Relaxed structures: Pnma ScAlO3(001) on Pnma GdAlO3(100)

1 cell of ScAlO3(001) on 1 of GdAlO3(100), with [100] along [001]; the film is strained by +3.1% and −0.2% in the plane and −0.9% along its normal. The learned potential PET-MAD placed the film on the substrate, for up to three pairs of terminations. DFT then relaxed up to 6 Å on each side of the interface, with the rest of the substrate held and the rest of the film rigid, and the same atoms of each slab alone.

The interface (30 Al, 14 Gd, 90 O and 16 Sc atoms), relaxed in r2SCAN+rVV10:
150
Lattice="5.2143 0 0 0 7.4027 0 0 0 50.4" pbc="T T F"
O 3.56 0.119 6.672
O 3.559 3.584 6.669
O 0.436 1.851 7.403
Gd 2.772 5.554 7.352
O 4.982 5.552 7.625
Al 5.09 0.094 7.67
Gd 2.644 1.854 7.729
Al 5.089 3.608 7.668
O 1.509 3.995 8.612
O 1.51 7.107 8.613
O 4.163 0.312 9.216
O 4.161 3.387 9.213
Gd 0.113 5.552 9.95
O 2.172 1.851 10.11
Al 2.604 0.015 10.205
Al 2.604 3.687 10.205
O 3.027 5.552 10.286
Gd 5.171 1.851 10.51
O 1.098 4.015 11.323
O 1.098 7.088 11.323
O 3.677 0.315 11.776
O 3.678 3.385 11.774
Gd 2.558 5.552 12.641
O 0.397 1.851 12.774
Al 0 0 12.856
Al 0 3.701 12.856
O 4.817 5.552 12.938
Gd 2.657 1.851 13.072
O 1.489 4.001 13.986
O 1.489 7.103 13.986
O 4.096 0.3 14.365
O 4.096 3.401 14.365
Gd 0.05 5.552 15.28
O 2.21 1.851 15.414
Al 2.607 0 15.495
Al 2.607 3.701 15.495
O 3.004 5.552 15.577
Gd 5.165 1.851 15.711
O 1.118 4.001 16.625
O 1.118 7.103 16.625
O 3.725 0.3 17.005
O 3.725 3.401 17.005
Gd 2.558 5.552 17.919
Al 0 0 18.134
O 0.397 1.851 18.053
Al 0 3.701 18.134
O 4.817 5.552 18.216
Gd 2.657 1.851 18.35
O 1.465 3.845 19.263
O 1.465 7.259 19.263
O 4.092 0.319 19.625
O 4.092 3.383 19.625
O 2.896 5.552 20.475
Gd 5.16 5.552 20.599
Gd 0.125 1.851 20.772
Al 2.629 3.774 20.758
Al 2.629 7.331 20.758
O 2.421 1.851 20.923
O 1.122 4.039 21.878
O 1.122 7.066 21.878
O 3.737 3.885 22.282
O 3.737 7.22 22.282
O 5.208 1.851 22.976
Gd 2.43 5.553 23.259
Gd 2.862 1.851 23.363
Al 0.024 3.71 23.412
Al 0.024 7.395 23.412
O 0.059 5.553 23.895
O 1.544 0.344 24.432
O 1.544 3.359 24.432
O 4.152 0.423 24.921
O 4.152 3.28 24.921
O 2.813 5.553 25.433
Sc 0.291 1.851 25.746
Al 2.577 0.002 25.933
Al 2.577 3.702 25.933
Sc 4.835 5.553 26.002
O 2.325 1.852 26.467
O 0.986 4.18 26.859
O 0.987 6.926 26.859
O 3.605 4.15 27.422
O 3.605 6.956 27.422
O 4.945 1.852 27.716
Sc 2.217 5.553 28.209
Al 5.184 3.705 28.346
Al 5.185 7.402 28.346
Sc 2.941 1.852 28.464
O 0.209 5.553 28.949
O 1.55 0.479 29.282
O 1.55 3.225 29.282
O 4.16 0.481 29.839
O 4.16 3.223 29.839
O 2.811 5.554 30.181
Sc 0.332 1.852 30.649
Al 2.581 0.001 30.778
Al 2.579 3.702 30.778
Sc 4.827 5.553 30.907
O 2.348 1.852 31.375
O 1.007 4.181 31.724
O 1.008 6.926 31.724
O 3.614 4.181 32.272
O 3.614 6.926 32.272
O 4.955 1.852 32.621
Sc 2.22 5.553 33.089
Al 5.187 0.002 33.219
Al 5.187 3.702 33.217
Sc 2.939 1.851 33.347
O 0.205 5.553 33.816
O 1.546 0.479 34.165
O 1.545 3.224 34.165
O 4.154 0.479 34.712
O 4.152 3.224 34.711
O 2.811 5.554 35.061
Sc 0.332 1.852 35.529
Al 2.581 0.001 35.658
Al 2.579 3.702 35.659
Sc 4.827 5.553 35.787
O 2.348 1.852 36.255
O 1.007 4.181 36.604
O 1.008 6.926 36.604
O 3.614 4.181 37.152
O 3.614 6.926 37.152
O 4.955 1.852 37.502
Sc 2.22 5.553 37.969
Al 5.187 0.002 38.099
Al 5.187 3.702 38.097
Sc 2.939 1.851 38.228
O 0.205 5.553 38.696
O 1.554 0.493 39.029
O 1.554 3.212 39.028
O 4.149 0.496 39.591
O 4.148 3.209 39.592
O 2.828 5.554 39.941
Sc 0.339 1.852 40.381
Al 2.592 3.714 40.544
Al 2.593 7.393 40.545
Sc 4.819 5.553 40.696
O 2.305 1.852 41.146
O 0.974 4.114 41.368
O 0.972 6.995 41.366
O 3.639 4.166 42.061
O 3.638 6.94 42.063
O 4.823 1.852 42.803
Al 0.082 3.747 42.917
Al 0.082 7.36 42.917
Sc 2.198 5.553 43.006
Sc 2.636 1.853 43.133
O 0.159 5.553 43.443
O 1.688 0.213 43.781
O 1.69 3.493 43.78

The strained slab of Pnma ScAlO3(001) alone (16 Al, 48 O and 16 Sc atoms), relaxed in r2SCAN+rVV10:
80
Lattice="5.2143 0 0 0 7.4027 0 0 0 32" pbc="T T F"
O 4.276 0.221 6.67
O 4.275 3.487 6.669
O 2.762 5.556 7.006
Sc 0.035 1.855 7.301
Sc 4.787 5.556 7.419
Al 2.683 3.744 7.534
Al 2.683 7.367 7.535
O 2.201 1.854 7.663
O 1.017 4.167 8.373
O 1.017 6.942 8.374
O 3.567 4.116 9.083
O 3.566 6.995 9.084
O 4.898 1.854 9.291
Sc 2.196 5.555 9.75
Al 5.187 3.716 9.892
Al 5.188 7.393 9.892
Sc 2.942 1.853 10.063
O 0.211 5.555 10.499
O 1.53 0.494 10.843
O 1.53 3.213 10.843
O 4.15 0.494 11.412
O 4.15 3.213 11.412
O 2.799 5.555 11.745
Sc 0.32 1.853 12.213
Al 2.568 0.002 12.342
Al 2.567 3.704 12.343
Sc 4.815 5.554 12.472
O 2.335 1.853 12.94
O 0.994 4.182 13.288
O 0.995 6.927 13.288
O 3.602 4.182 13.836
O 3.602 6.927 13.836
O 4.942 1.853 14.186
Sc 2.207 5.554 14.653
Al 5.175 0.003 14.783
Al 5.174 3.703 14.781
Sc 2.926 1.853 14.912
O 0.192 5.555 15.38
O 1.533 0.481 15.729
O 1.532 3.225 15.729
O 4.141 0.481 16.276
O 4.139 3.225 16.276
O 2.799 5.555 16.625
Sc 0.32 1.853 17.093
Al 2.568 0.002 17.222
Al 2.567 3.704 17.223
Sc 4.815 5.554 17.352
O 2.335 1.853 17.82
O 0.994 4.182 18.169
O 0.995 6.927 18.169
O 3.602 4.182 18.716
O 3.602 6.927 18.717
O 4.942 1.853 19.066
Sc 2.207 5.554 19.533
Al 5.175 0.003 19.663
Al 5.174 3.703 19.662
Sc 2.926 1.853 19.792
O 0.192 5.555 20.26
O 1.541 0.494 20.593
O 1.542 3.213 20.593
O 4.136 0.497 21.156
O 4.136 3.211 21.156
O 2.815 5.555 21.505
Sc 0.326 1.853 21.945
Al 2.579 3.716 22.109
Al 2.58 7.394 22.11
Sc 4.807 5.554 22.26
O 2.292 1.853 22.71
O 0.961 4.115 22.932
O 0.96 6.996 22.93
O 3.626 4.167 23.626
O 3.626 6.941 23.627
O 4.81 1.853 24.367
Al 0.069 3.748 24.481
Al 0.069 7.361 24.482
Sc 2.185 5.554 24.57
Sc 2.624 1.854 24.697
O 0.146 5.554 25.007
O 1.676 0.214 25.345
O 1.678 3.494 25.344
